Relaxed point defects in HgSnCu2S4 (I-42m)

Each is one defect in a periodic cell, named by the atoms that it adds and removes. Nearby atoms may have rearranged, and its site needn't be the most stable one. Unless it was free, the lattice is the bulk crystal's, which may come from another functional.

One S vacancy (Cu12Hg6S23Sn6, charge -2), loosely relaxed in r2SCAN+rVV10:
47
Lattice="2.7808 -8.3423 -5.4388 2.7808 8.3423 -5.4388 8.3423 -2.7808 5.4388" pbc="T T T"
Hg 6.241 0.73 -9.365
Cu 5.48 -2.704 -8.358
Cu 8.468 -0.339 -7.99
Cu 5.199 2.892 -7.962
S 4.304 -4.212 -7.13
S 6.858 -1.461 -6.933
S 4.069 1.278 -6.89
Hg 2.886 -2.885 -5.58
Sn 5.35 -5.793 -5.405
Hg 8.391 -2.931 -5.385
Sn 5.551 -0.028 -5.448
S 12.528 -4.07 -4.132
S 6.873 -4.278 -3.983
S 4.245 4.276 -3.967
S 4.187 -1.364 -3.943
S 9.782 -1.322 -3.933
S 6.902 1.337 -3.95
Cu 8.311 -5.618 -2.815
Cu 11.1 -2.878 -2.818
Cu 5.536 -2.846 -2.804
Cu 5.579 2.842 -2.792
Cu 2.768 -0.032 -2.699
Cu 8.323 -0.007 -2.729
S 4.14 1.493 -1.674
S 6.986 -7.085 -1.613
S 4.072 -4.189 -1.62
S 9.658 -4.187 -1.597
S 6.974 -1.493 -1.594
S 9.669 1.475 -1.594
S 7.06 4.127 -1.613
S 9.831 -9.772 -1.437
S 1.354 -1.298 -1.44
Sn 8.394 -8.436 -0.082
Hg 5.591 -5.587 -0.067
Sn 8.354 -2.803 -0.073
Sn 2.73 -2.73 -0.132
Hg 5.51 0.103 -0.123
Sn 8.367 2.822 0.003
Hg 11.013 0.076 0.063
S 4.164 -1.489 1.437
S 9.632 -6.953 1.458
S 6.996 -4.114 1.471
S 9.646 -1.483 1.517
S 7.005 1.397 1.475
Cu 8.387 -5.463 2.746
Cu 5.658 -2.717 2.739
Cu 8.325 -0.013 2.75

One S vacancy (Cu12Hg6S23Sn6, charge -1, atomic moments summing to 0.8 μB), loosely relaxed in r2SCAN+rVV10:
47
Lattice="2.7808 -8.3423 -5.4388 2.7808 8.3423 -5.4388 8.3423 -2.7808 5.4388" pbc="T T T"
Cu 5.512 -2.748 -8.295
Cu 8.479 -0.315 -8.003
Cu 5.235 2.898 -7.981
S 4.274 -4.234 -7.098
S 6.85 -1.403 -6.962
S 4.115 1.273 -6.947
Hg 2.848 -2.848 -5.568
Sn 5.369 -5.757 -5.435
Hg 8.356 -2.896 -5.42
Sn 5.54 -0.019 -5.436
Hg 3.506 -7.582 -4.068
S 6.831 -4.293 -3.998
S 12.551 -4.102 -4.046
S 4.246 4.24 -3.951
S 4.178 -1.361 -3.937
S 9.766 -1.333 -3.943
S 6.898 1.329 -3.93
Cu 8.308 -5.6 -2.845
Cu 11.084 -2.867 -2.814
Cu 5.528 -2.848 -2.808
Cu 5.584 2.81 -2.757
Cu 2.739 -0.059 -2.69
Cu 8.328 -0.014 -2.726
S 6.983 -7.06 -1.617
S 4.07 -4.178 -1.602
S 9.641 -4.172 -1.6
S 6.97 -1.499 -1.597
S 4.104 1.471 -1.648
S 9.677 1.467 -1.592
S 7.053 4.133 -1.6
S 9.821 -9.777 -1.426
S 1.334 -1.312 -1.412
Sn 8.377 -8.432 -0.091
Hg 5.583 -5.582 -0.056
Sn 8.341 -2.803 -0.063
Sn 2.721 -2.736 -0.103
Hg 5.555 0.096 -0.114
Hg 11.031 0.048 0.039
Sn 8.409 2.851 -0.013
S 4.173 -1.481 1.44
S 9.631 -6.966 1.455
S 6.999 -4.125 1.483
S 9.654 -1.487 1.51
S 7.042 1.434 1.47
Cu 8.394 -5.476 2.748
Cu 5.66 -2.723 2.734
Cu 8.313 -0.034 2.743

One Cu vacancy (Cu11Hg6S24Sn6, charge -1), loosely relaxed in r2SCAN+rVV10:
47
Lattice="2.7808 -8.3423 -5.4388 2.7808 8.3423 -5.4388 8.3423 -2.7808 5.4388" pbc="T T T"
Cu 5.557 -2.783 -8.161
S 4.235 -4.233 -6.966
S 6.903 -1.343 -6.984
S 4.284 1.328 -7.043
Sn 5.54 -0.001 -5.47
Hg 2.875 2.718 -5.493
Hg 2.837 -8.26 -5.37
Sn 5.553 -5.584 -5.419
Hg 8.341 -2.779 -5.434
S 4.224 -6.827 -3.858
S 6.9 -4.225 -3.901
S 12.464 -4.22 -3.911
S 4.227 -1.336 -3.912
S 9.788 -1.337 -3.908
S 6.9 1.328 -3.923
S 4.229 4.248 -3.927
Cu 5.541 -8.323 -2.755
Cu 8.337 -5.567 -2.703
Cu 5.545 -2.787 -2.689
Cu 11.135 -2.777 -2.692
Cu 2.775 -0.003 -2.717
Cu 8.345 0.004 -2.723
Cu 5.565 2.788 -2.747
Cu 8.339 5.56 -2.718
S 4.055 -4.11 -1.592
S 9.657 -9.673 -1.518
S 6.99 -7.01 -1.528
S 9.69 -4.129 -1.522
S 7.017 -1.453 -1.54
S 1.414 -1.429 -1.525
S 9.687 1.436 -1.532
S 4.125 1.453 -1.546
S 7.009 4.102 -1.542
Hg 5.483 -5.495 -0.058
Sn 8.356 -8.302 0.023
Sn 2.804 -2.784 -0.033
Sn 8.347 -2.789 0.004
Hg 5.559 -0.007 0.01
Sn 8.357 2.774 -0.005
Hg 11.078 -5.637 0.079
S 6.99 -4.117 1.523
S 4.107 -1.448 1.538
S 9.684 -1.427 1.529
S 7.006 1.449 1.538
S 9.675 -7.057 1.591
Cu 8.349 -5.573 2.689
Cu 8.338 -0.003 2.74

One Hg vacancy (Cu12Hg5S24Sn6, charge -2), relaxed in r2SCAN+rVV10:
47
Lattice="2.7808 -8.3423 -5.4388 2.7808 8.3423 -5.4388 8.3423 -2.7808 5.4388" pbc="T T T"
Cu 5.512 -2.725 -8.235
S 4.265 -4.219 -6.984
S 6.903 -1.342 -6.995
S 4.225 1.334 -6.995
Sn 5.562 -0.012 -5.462
Sn 5.477 -5.643 -5.386
Hg 2.781 -2.82 -5.431
Hg 8.352 -2.791 -5.436
Hg 2.791 2.791 -5.426
S 4.091 -7.026 -4.054
S 12.588 -4.099 -4.048
S 6.888 -4.246 -3.922
S 4.212 -1.318 -3.891
S 9.793 -1.312 -3.922
S 6.893 1.33 -3.911
S 4.242 4.242 -3.909
Cu 5.511 -8.298 -2.807
Cu 2.822 -5.607 -2.812
Cu 11.185 -2.816 -2.816
Cu 8.346 -5.578 -2.712
Cu 5.553 -2.793 -2.716
Cu 8.342 0.002 -2.716
Cu 5.563 2.78 -2.71
Cu 2.722 -0.046 -2.643
Cu 11.164 2.82 -2.639
S 9.705 -4.102 -1.561
S 6.998 -7.046 -1.545
S 4.088 -4.137 -1.549
S 7.004 -1.453 -1.526
S 4.106 1.451 -1.53
S 9.663 1.454 -1.524
S 7.029 4.095 -1.532
S 9.804 -9.809 -1.402
S 1.328 -1.333 -1.406
Sn 8.425 -8.417 -0.07
Sn 2.717 -2.712 -0.065
Hg 5.588 -5.552 -0.021
Sn 8.36 -2.787 0.004
Hg 5.55 0.023 0.041
Sn 8.419 2.851 0.062
S 9.645 -7.002 1.541
S 4.116 -1.469 1.543
S 7.039 1.44 1.548
S 7.007 -4.109 1.55
S 9.674 -1.438 1.552
Cu 5.604 -2.735 2.793
Cu 8.306 -0.038 2.825

One Sn vacancy (Cu12Hg6S24Sn5, charge -4), loosely relaxed in r2SCAN+rVV10:
47
Lattice="2.7808 -8.3423 -5.4388 2.7808 8.3423 -5.4388 8.3423 -2.7808 5.4388" pbc="T T T"
Hg 5.576 -0.004 -10.819
Cu 5.573 -2.767 -8.154
Cu 5.469 2.776 -8.154
Cu 8.313 -0.019 -8.126
S 6.724 -1.185 -7.06
S 4.199 -4.201 -6.984
S 4.383 1.167 -7.026
Sn 5.575 -5.502 -5.452
Hg 8.072 -2.405 -5.531
Hg 3.126 2.493 -5.52
Sn 11.084 0.028 -5.433
Sn 5.559 5.497 -5.442
Hg 3.029 -2.524 -5.285
Hg 8.005 2.528 -5.326
S 4.247 -6.839 -3.917
S 6.92 -4.185 -3.913
S 12.412 -4.243 -3.92
S 9.771 -1.333 -3.913
S 4.41 -1.166 -3.908
S 6.742 1.13 -3.881
S 4.222 4.199 -3.894
Cu 2.851 -0.053 -2.752
Cu 8.342 -5.549 -2.731
Cu 5.53 -2.715 -2.736
Cu 11.141 -2.74 -2.694
Cu 8.325 0.065 -2.705
Cu 5.666 2.74 -2.742
Cu 11.115 2.758 -2.711
Cu 8.34 5.518 -2.717
S 6.996 -6.986 -1.558
S 4.132 -4.131 -1.562
S 9.66 -9.674 -1.529
S 9.696 -4.13 -1.539
S 1.45 -1.453 -1.517
S 7.066 -1.48 -1.521
S 9.75 1.383 -1.452
S 4.107 1.48 -1.546
S 6.957 4.166 -1.464
Hg 5.562 -0.019 -0.056
Sn 8.358 2.782 -0.079
Sn 8.372 -2.823 0.034
S 9.698 -6.95 1.447
S 6.973 -4.175 1.493
S 4.125 -1.45 1.505
S 7.01 1.456 1.49
S 9.693 -1.449 1.552
Cu 8.342 0.004 2.709

One Sn vacancy (Cu12Hg6S24Sn5, charge -3, atomic moments summing to 0.9 μB), loosely relaxed in r2SCAN+rVV10:
47
Lattice="2.7808 -8.3423 -5.4388 2.7808 8.3423 -5.4388 8.3423 -2.7808 5.4388" pbc="T T T"
Hg 5.571 0.002 -10.824
Cu 5.588 -2.765 -8.162
Cu 5.486 2.787 -8.157
Cu 8.307 -0.031 -8.134
S 6.717 -1.182 -7.064
S 4.201 -4.202 -6.983
S 4.388 1.186 -7.05
Sn 5.589 -5.499 -5.466
Hg 8.076 -2.42 -5.529
Hg 3.086 2.48 -5.508
Sn 5.559 5.513 -5.441
Hg 3.032 -2.533 -5.287
Hg 8.023 2.535 -5.337
S 4.257 -6.835 -3.933
S 6.921 -4.177 -3.916
S 12.409 -4.245 -3.932
S 9.766 -1.326 -3.897
S 4.408 -1.148 -3.933
S 6.766 1.144 -3.88
S 4.227 4.191 -3.887
Cu 5.509 -2.713 -2.768
Cu 8.334 -5.546 -2.729
Cu 11.138 -2.73 -2.683
Cu 2.846 -0.068 -2.748
Cu 8.327 0.068 -2.691
Cu 5.679 2.743 -2.748
Cu 11.114 2.756 -2.718
Cu 8.343 5.51 -2.722
S 4.14 -4.121 -1.55
S 4.111 1.471 -1.552
S 9.66 -9.679 -1.527
S 6.995 -6.988 -1.545
S 9.696 -4.139 -1.526
S 7.048 -1.487 -1.523
S 1.442 -1.45 -1.512
S 9.759 1.383 -1.452
S 6.955 4.171 -1.462
Hg 5.557 -0.023 -0.05
Sn 8.339 2.769 -0.063
Sn 8.317 -8.312 0.005
Sn 8.365 -2.824 0.032
S 9.703 -6.952 1.46
S 6.976 -4.178 1.495
S 4.123 -1.452 1.52
S 6.997 1.446 1.505
S 9.694 -1.451 1.558
Cu 8.341 0 2.717

One interstitial S atom (Cu12Hg6S25Sn6, charge -2), loosely relaxed in r2SCAN+rVV10:
49
Lattice="2.7808 -8.3423 -5.4388 2.7808 8.3423 -5.4388 8.3423 -2.7808 5.4388" pbc="T T T"
Cu 5.586 2.689 -8.204
Cu 5.603 -2.869 -8.08
Cu 8.329 -0.095 -8.093
S 4.292 1.19 -7.059
S 4.218 -4.248 -6.881
S 7.023 -1.532 -6.886
Hg 8.552 -3.168 -5.461
Sn 5.668 -0.08 -5.497
Sn 5.576 -5.577 -5.344
Hg 13.807 -2.945 -5.317
Sn 5.538 5.528 -5.323
S 8.975 -5.502 -4.379
S 4.196 -1.373 -4.078
S 9.858 -1.413 -4
S 6.972 1.332 -4.018
S 4.239 -7.033 -3.9
S 12.435 -4.468 -3.898
S 4.2 4.146 -3.88
S 6.445 -4.064 -3.725
Cu 8.402 -0.063 -2.851
Cu 11.149 -2.906 -2.795
Cu 5.669 2.763 -2.768
Cu 2.997 -0.232 -2.56
Cu 5.161 -2.666 -2.548
Cu 7.918 -5.234 -2.416
S 7.328 4.054 -1.879
S 6.915 -1.483 -1.843
S 9.805 1.396 -1.715
S 4.124 1.514 -1.599
S 9.831 -9.717 -1.499
S 7.016 -7.071 -1.511
S 9.536 -3.89 -1.49
S 1.489 -1.489 -1.473
S 3.993 -4.205 -1.423
Hg 10.946 -5.448 -0.208
Hg 11.157 -0.043 -0.12
Hg 5.454 0.11 -0.076
Sn 8.283 2.536 -0.094
Sn 8.425 -8.39 -0.024
Sn 8.341 -2.266 0.011
Hg 5.731 -5.41 0.062
S 7.726 0.136 0.916
S 7.254 -3.976 1.438
S 9.788 -7.033 1.472
S 4.159 -1.438 1.532
S 10.138 -1.637 1.612
Cu 8.468 -5.555 2.631
Cu 5.767 -2.67 2.591
Cu 8.773 -0.275 2.843

One interstitial Cu atom (Cu13Hg6S24Sn6, charge +1), loosely relaxed in r2SCAN+rVV10:
49
Lattice="2.7808 -8.3423 -5.4388 2.7808 8.3423 -5.4388 8.3423 -2.7808 5.4388" pbc="T T T"
Cu 8.343 0.002 -8.152
Cu 5.46 -2.709 -8.119
Cu 5.564 2.753 -8.147
S 4.27 1.167 -7.053
S 4.18 -4.236 -7.02
S 6.922 -1.362 -6.985
Sn 5.532 -5.547 -5.465
Hg 3.661 2.823 -5.451
Hg 8.322 -2.774 -5.355
Sn 5.608 -0.103 -5.4
Sn 11.086 0.003 -5.419
Hg 8.278 2.735 -5.378
S 4.236 -6.891 -3.903
S 9.724 -6.817 -3.911
S 6.843 -4.221 -3.897
S 12.432 -4.149 -3.908
S 4.172 -1.367 -3.913
S 9.732 -1.288 -3.849
S 6.839 1.308 -3.84
S 4.272 4.443 -3.822
Cu 8.244 -5.551 -2.686
Cu 5.471 -2.823 -2.719
Cu 11.007 -2.804 -2.723
Cu 2.816 0.004 -2.719
Cu 5.564 2.852 -2.729
Cu 8.281 -0.014 -2.559
S 9.659 -9.622 -1.553
S 4.095 1.502 -1.591
S 6.955 -7.001 -1.502
S 9.627 -4.162 -1.525
S 4.069 -4.139 -1.489
S 6.925 -1.522 -1.512
S 1.438 -1.39 -1.53
S 9.619 1.537 -1.51
S 6.966 4.209 -1.541
Hg 5.558 0.094 -0.052
Hg 11.098 -11.043 -0.012
Hg 11.081 -5.62 0.001
Sn 8.242 -2.907 0.015
Sn 2.863 -2.632 -0.007
Cu 9.409 -0.026 -0.036
Sn 8.271 2.905 0.018
S 9.604 -1.518 1.508
S 4.187 -1.348 1.546
S 9.666 -7.042 1.576
S 6.942 -4.186 1.606
Cu 8.312 0.033 2.583
Cu 8.42 -5.546 2.723
Cu 5.568 -2.739 2.722

One interstitial Hg atom (Cu12Hg7S24Sn6, charge +2), loosely relaxed in r2SCAN+rVV10:
49
Lattice="2.7808 -8.3423 -5.4388 2.7808 8.3423 -5.4388 8.3423 -2.7808 5.4388" pbc="T T T"
Cu 5.581 -2.76 -8.122
Cu 8.335 -0.014 -8.139
Cu 5.553 2.718 -8.123
S 4.169 -4.137 -6.989
S 6.894 -1.334 -6.927
S 4.248 1.315 -6.907
Hg 2.849 -8.218 -5.502
Sn 5.469 -5.362 -5.394
Hg 8.386 -2.696 -5.391
Sn 5.557 -0.029 -5.368
Hg 8.339 2.651 -5.404
Sn 5.445 5.322 -5.407
Hg 2.784 -2.796 -5.313
S 4.272 -6.871 -3.888
S 6.906 -4.156 -3.881
S 12.626 -4.092 -3.863
S 9.866 -1.347 -3.859
S 9.887 -6.631 -3.828
S 4.199 -1.318 -3.816
S 6.919 1.27 -3.806
S 4.141 4.109 -3.801
Cu 8.249 -5.508 -2.65
Cu 5.448 -2.846 -2.7
Cu 11.193 -2.792 -2.679
Cu 8.413 -0.03 -2.66
Cu 11.153 2.709 -2.702
Cu 5.675 2.804 -2.709
Cu 8.459 5.473 -2.68
Cu 2.738 -0.019 -2.616
S 9.692 -9.65 -1.586
S 9.784 -4.206 -1.563
S 7.114 -1.706 -1.615
S 4.017 1.657 -1.598
S 7.024 -7.052 -1.547
S 4.116 -4.222 -1.488
S 1.443 -1.534 -1.482
S 9.711 1.434 -1.462
S 7.031 4.154 -1.49
Sn 8.373 -8.359 0.005
Sn 8.439 -3.02 0.035
Hg 4.156 -0.054 0.022
Hg 7.017 0.029 -0.025
Sn 8.529 2.995 0.011
Hg 11.09 -0.126 0.06
S 9.702 -7.062 1.571
S 7.012 -4.237 1.552
S 9.612 -1.526 1.58
S 4.015 -1.71 1.673
Cu 8.353 0.04 2.688

One interstitial Sn atom (Cu12Hg6S24Sn7, charge +4), loosely relaxed in r2SCAN+rVV10:
49
Lattice="2.7808 -8.3423 -5.4388 2.7808 8.3423 -5.4388 8.3423 -2.7808 5.4388" pbc="T T T"
Cu 5.46 -2.651 -8.101
Cu 5.624 2.717 -8.097
S 4.22 -4.196 -7.031
S 6.898 -1.301 -6.997
S 4.228 1.216 -7.034
Hg 3.623 2.853 -5.459
Hg 2.875 -8.193 -5.433
Sn 5.521 -5.487 -5.44
Hg 2.82 -2.875 -5.364
Hg 8.273 -2.64 -5.371
Sn 5.579 -0.07 -5.413
Sn 11.144 0.007 -5.403
Hg 8.308 2.621 -5.425
S 4.314 -6.881 -3.865
S 6.963 -4.239 -3.917
S 12.506 -4.059 -3.886
S 4.242 -1.377 -3.862
S 9.763 -1.284 -3.852
S 6.81 1.338 -3.831
S 4.201 4.478 -3.842
Cu 5.516 -2.906 -2.767
Cu 5.537 2.921 -2.808
Cu 5.602 -8.37 -2.709
Cu 11.035 -2.783 -2.74
Cu 2.868 -0.039 -2.659
Cu 8.306 0.039 -2.729
Cu 8.277 -5.583 -2.648
S 4.057 1.621 -1.681
S 9.773 -4.266 -1.594
S 6.884 4.273 -1.589
S 9.681 -9.66 -1.532
S 7.023 -7.054 -1.526
S 4.141 -4.16 -1.473
S 1.451 -1.398 -1.534
S 9.697 1.617 -1.459
S 6.998 -1.608 -1.406
Sn 8.319 -3.237 0.019
Sn 2.872 -2.684 -0.015
Sn 8.48 -0.028 -0.021
Hg 5.042 0.135 -0.034
Sn 8.319 3.208 -0.038
S 9.664 -1.62 1.443
S 7.034 1.524 1.395
S 9.736 -7.074 1.608
S 6.903 -4.277 1.646
S 4.201 -1.437 1.6
Cu 8.475 -5.547 2.662
Cu 5.612 -2.787 2.759
Cu 8.312 0.034 2.766

One interstitial Sn atom (Cu12Hg6S24Sn7, charge +2), loosely relaxed in r2SCAN+rVV10:
49
Lattice="2.7808 -8.3423 -5.4388 2.7808 8.3423 -5.4388 8.3423 -2.7808 5.4388" pbc="T T T"
Cu 5.507 -2.783 -8.2
Cu 8.321 0.009 -8.118
Cu 5.546 2.807 -8.122
S 4.158 1.195 -7.099
S 6.818 -1.321 -7.023
S 4.179 -4.184 -6.787
Hg 3.579 3.424 -6.262
Sn 5.499 0.003 -5.457
Sn 5.613 -5.575 -5.369
Hg 8.212 -2.673 -5.408
Sn 11.03 0.005 -5.389
Hg 8.33 2.761 -5.395
Hg 2.863 -8.322 -5.341
S 4.345 4.358 -3.968
S 9.827 -6.741 -3.915
S 6.931 -4.225 -3.874
S 12.383 -4.178 -3.928
S 4.269 -1.37 -3.868
S 9.682 -1.305 -3.865
S 6.811 1.343 -3.923
S 4.242 -6.854 -3.844
Cu 10.97 -2.819 -2.78
Cu 5.497 2.8 -2.777
Cu 8.306 -5.576 -2.666
Cu 5.592 -2.825 -2.699
Cu 8.204 -0.02 -2.735
Cu 2.904 -0.089 -2.623
Cu 11.146 2.701 -2.572
S 9.423 1.535 -1.639
S 6.807 4.278 -1.65
S 6.977 -7.004 -1.521
S 4.134 -4.11 -1.523
S 9.599 -4.1 -1.517
S 6.946 -1.453 -1.502
S 1.469 -1.449 -1.47
S 4.106 1.484 -1.536
S 9.527 -9.813 -1.393
Sn 8.178 3.063 -0.138
Sn 8.233 -2.813 0.035
Sn 3.002 -2.598 0.026
Hg 5.67 0.144 -0.01
Hg 10.987 -5.362 0.119
Sn 9.788 0.749 1.251
S 9.664 -7.003 1.52
S 6.987 -4.192 1.587
S 4.232 -1.268 1.579
S 9.571 -1.716 1.76
Cu 5.542 -2.804 2.635
Cu 8.395 -0.253 3.274

One interstitial Sn atom (Cu12Hg6S24Sn7, charge +1, atomic moments summing to 0.8 μB), loosely relaxed in r2SCAN+rVV10:
49
Lattice="2.7808 -8.3423 -5.4388 2.7808 8.3423 -5.4388 8.3423 -2.7808 5.4388" pbc="T T T"
Cu 5.5 -2.704 -8.072
Cu 8.325 -0.021 -8.125
S 4.303 1.052 -7.242
S 4.166 -4.205 -6.854
S 6.862 -1.286 -6.906
Hg 3.703 3.352 -6.485
Sn 5.57 -5.559 -5.401
Hg 8.208 -2.723 -5.361
Hg 13.86 -2.736 -5.392
Sn 5.488 0.041 -5.413
Sn 11.04 -0.006 -5.421
Hg 8.308 2.798 -5.349
Sn 5.554 5.601 -5.336
S 4.251 -6.911 -3.899
S 12.389 -4.215 -3.908
S 9.718 -1.309 -3.865
S 6.812 1.347 -3.887
S 9.715 -6.822 -3.847
S 6.855 -4.219 -3.84
S 4.224 -1.335 -3.849
S 4.402 4.388 -3.548
Cu 2.865 -5.491 -2.803
Cu 10.948 -2.851 -2.759
Cu 8.231 -5.581 -2.654
Cu 5.543 -2.781 -2.671
Cu 8.219 -0.061 -2.725
Cu 8.335 5.556 -2.709
Cu 2.824 -0.069 -2.611
Cu 5.602 2.74 -2.596
Cu 11.126 2.721 -2.591
S 9.316 1.626 -1.748
S 9.617 -9.674 -1.497
S 6.923 -7.01 -1.485
S 4.106 -4.082 -1.482
S 9.567 -4.126 -1.519
S 1.423 -1.438 -1.454
S 6.947 -1.448 -1.487
S 4.099 1.446 -1.497
S 6.9 4.27 -1.485
Hg 11.073 -5.383 0.042
Sn 8.282 -2.778 0.043
Sn 8.185 2.902 -0.032
Hg 5.56 0.027 0.064
Sn 10.274 0.807 0.99
S 9.657 -6.975 1.47
S 6.994 -4.132 1.588
S 4.146 -1.398 1.582
S 9.636 -1.601 1.689
Cu 8.255 0.023 2.774

S in place of one Cu atom (Cu11Hg6S25Sn6, charge +1), loosely relaxed in r2SCAN+rVV10:
48
Lattice="2.7808 -8.3423 -5.4388 2.7808 8.3423 -5.4388 8.3423 -2.7808 5.4388" pbc="T T T"
S 5.317 2.21 -8.733
Cu 5.56 -2.843 -8.134
Cu 8.374 -0.072 -8.004
S 4.242 1.227 -7.173
S 4.226 -4.265 -6.91
S 6.9 -1.431 -6.925
Sn 5.568 -5.604 -5.382
Sn 5.697 0.045 -5.436
Hg 2.792 2.943 -5.42
Hg 8.339 -2.863 -5.343
Hg 2.842 -2.802 -5.346
S 4.315 -7.317 -4.022
S 12.428 -4.324 -3.876
S 9.807 -1.348 -3.89
S 4.284 -1.243 -3.942
S 6.967 1.41 -3.895
S 4.288 4.25 -3.894
S 6.849 -4.257 -3.815
Cu 8.404 0.05 -2.761
Cu 8.297 -5.611 -2.657
Cu 11.039 -2.899 -2.724
Cu 5.599 -2.671 -2.697
Cu 2.855 0.059 -2.74
Cu 5.604 2.786 -2.683
Cu 8.316 5.641 -2.654
Cu 10.981 3.018 -2.611
S 1.528 -1.389 -1.578
S 7.08 -1.372 -1.56
S 9.7 -9.599 -1.527
S 6.957 -7.008 -1.457
S 9.663 -4.176 -1.496
S 4.153 -3.967 -1.53
S 4.153 1.47 -1.506
S 9.668 1.497 -1.546
S 7.026 4.136 -1.511
Hg 10.865 5.299 -0.209
Hg 5.551 -5.409 -0.038
Sn 2.828 -2.717 0.006
Sn 8.372 -2.741 -0.015
Hg 5.584 -0.051 0.006
Sn 8.263 2.716 0.028
Sn 8.357 -8.291 0.055
S 6.956 -3.962 1.539
S 9.769 -1.402 1.489
S 9.437 -6.706 1.555
S 4.129 -1.399 1.59
S 6.965 1.415 1.589
Cu 8.403 -0.003 2.683

Cu in place of one S atom (Cu13Hg6S23Sn6, charge +1), loosely relaxed in r2SCAN+rVV10:
48
Lattice="2.7808 -8.3423 -5.4388 2.7808 8.3423 -5.4388 8.3423 -2.7808 5.4388" pbc="T T T"
Cu 5.507 -2.79 -8.198
Cu 6.243 0.711 -8.155
Cu 8.57 -0.255 -7.904
Cu 5.239 3.006 -7.904
S 4.269 -4.286 -7.016
S 6.82 -1.28 -7.01
S 4.228 1.239 -7.017
Sn 11.128 -0.045 -5.471
Hg 8.32 -2.981 -5.372
Hg 8.331 2.745 -5.422
Hg 3.164 -7.923 -5.25
Sn 5.256 -5.859 -5.345
Sn 5.516 -0.028 -5.304
S 6.728 -4.345 -3.976
S 12.569 -4.138 -4.011
S 4.15 -1.395 -3.884
S 9.742 -1.36 -3.946
S 4.238 4.234 -3.887
S 6.881 1.347 -3.84
Cu 8.31 -5.546 -2.865
Cu 5.54 -2.836 -2.762
Cu 11.08 -2.848 -2.814
Cu 2.751 -0.031 -2.691
Cu 8.344 -0.027 -2.714
Cu 5.535 2.791 -2.653
S 7.032 -6.978 -1.564
S 9.656 -4.159 -1.606
S 6.983 -1.496 -1.585
S 9.693 1.452 -1.605
S 7.036 4.136 -1.588
S 9.742 -9.693 -1.533
S 4.092 -4.134 -1.533
S 1.389 -1.414 -1.483
S 4.047 1.46 -1.547
Hg 11.186 -5.596 -0.143
Sn 8.355 -2.8 -0.061
Hg 5.613 0.097 -0.115
Sn 2.765 -2.743 0.007
Sn 8.402 2.823 -0.049
Hg 11.047 0.108 0.054
S 9.66 -6.958 1.456
S 7.007 -4.109 1.489
S 9.698 -1.476 1.493
S 4.19 -1.424 1.484
S 7.052 1.471 1.475
Cu 8.363 -5.511 2.685
Cu 5.621 -2.76 2.718
Cu 8.362 -0.011 2.675

Cu in place of one S atom (Cu13Hg6S23Sn6, charge -1), loosely relaxed in r2SCAN+rVV10:
48
Lattice="2.7808 -8.3423 -5.4388 2.7808 8.3423 -5.4388 8.3423 -2.7808 5.4388" pbc="T T T"
Cu 5.458 -2.827 -8.299
Cu 8.462 -0.369 -8.07
Cu 5.149 2.834 -8.097
S 4.288 -4.297 -7.003
S 6.794 -1.397 -7.032
S 4.07 1.27 -6.944
Hg 8.538 -2.695 -5.588
Hg 2.856 -2.837 -5.529
Sn 5.519 -0.023 -5.457
Hg 8.305 2.816 -5.392
Sn 5.55 -5.605 -5.27
Hg 3.165 -7.769 -4.582
S 7.114 -4.055 -4.093
S 12.438 -4.219 -4.012
S 9.818 -1.26 -3.952
S 4.187 -1.344 -3.899
S 6.876 1.309 -3.922
S 4.216 4.206 -3.914
Cu 4.687 -6.434 -3.01
Cu 8.323 -5.554 -2.866
Cu 5.635 -2.819 -2.879
Cu 11.058 -2.851 -2.833
Cu 8.329 -0.022 -2.725
Cu 5.527 2.763 -2.738
Cu 2.731 -0.068 -2.632
S 4.225 -4.385 -1.902
S 6.818 -6.944 -1.789
S 9.659 -4.173 -1.583
S 6.978 -1.476 -1.567
S 9.677 1.438 -1.568
S 7.069 4.065 -1.641
S 4.073 1.473 -1.548
S 9.767 -9.785 -1.41
S 1.321 -1.315 -1.362
Sn 8.314 -8.303 -0.17
Sn 2.741 -2.905 -0.202
Sn 8.351 -2.801 -0.06
Hg 5.497 0.021 -0.05
Sn 8.332 2.757 -0.014
Hg 11.026 0.029 0.091
S 4.149 -1.59 1.421
S 9.58 -6.893 1.454
S 7.014 -4.126 1.486
S 9.651 -1.506 1.54
S 7.006 1.37 1.519
Cu 5.656 -2.732 2.723
Cu 8.376 -5.453 2.811
Cu 8.315 -0.071 2.792

Cu in place of one S atom (Cu13Hg6S23Sn6, charge -3), loosely relaxed in r2SCAN+rVV10:
48
Lattice="2.7808 -8.3423 -5.4388 2.7808 8.3423 -5.4388 8.3423 -2.7808 5.4388" pbc="T T T"
Hg 5.818 0.637 -9.933
Cu 5.5 -2.835 -8.278
Cu 5.197 2.619 -8.187
Cu 8.461 -0.424 -7.904
S 4.278 -4.307 -7.026
S 6.753 -1.439 -6.965
S 3.999 1.241 -6.858
Hg 2.873 -2.95 -5.455
Hg 8.554 -2.669 -5.508
Sn 5.592 -5.769 -5.407
Sn 5.481 -0.041 -5.406
Hg 8.271 2.91 -5.366
Hg 2.767 2.928 -5.296
S 7.08 -4.113 -4.16
S 12.396 -4.267 -3.976
S 4.31 4.369 -4.021
S 9.879 -1.256 -3.931
S 6.905 1.293 -3.934
S 4.161 -1.395 -3.839
Cu 4.788 -6.541 -3.092
Cu 8.303 -5.572 -2.882
Cu 5.614 -2.914 -2.862
Cu 5.594 2.89 -2.867
Cu 11.042 -2.889 -2.769
Cu 2.688 -0.025 -2.654
Cu 8.348 -0.044 -2.719
S 4.274 -4.619 -1.985
S 6.721 -6.884 -1.795
S 4.206 1.471 -1.741
S 6.961 -1.511 -1.583
S 9.667 1.457 -1.567
S 7.072 4.099 -1.625
S 9.639 -4.242 -1.539
S 9.847 -9.806 -1.382
S 1.128 -1.032 -1.304
Sn 2.815 -2.673 -0.442
Sn 8.356 -8.243 -0.209
Sn 8.346 -2.808 -0.077
Hg 5.385 -0.002 -0.052
Sn 8.3 2.743 -0.012
S 7.015 -4.094 1.507
S 4.133 -1.526 1.516
S 9.649 -1.461 1.462
S 6.971 1.337 1.496
S 9.598 -6.918 1.586
Cu 5.667 -2.692 2.77
Cu 8.31 -0.065 2.752
Cu 8.413 -5.394 2.877
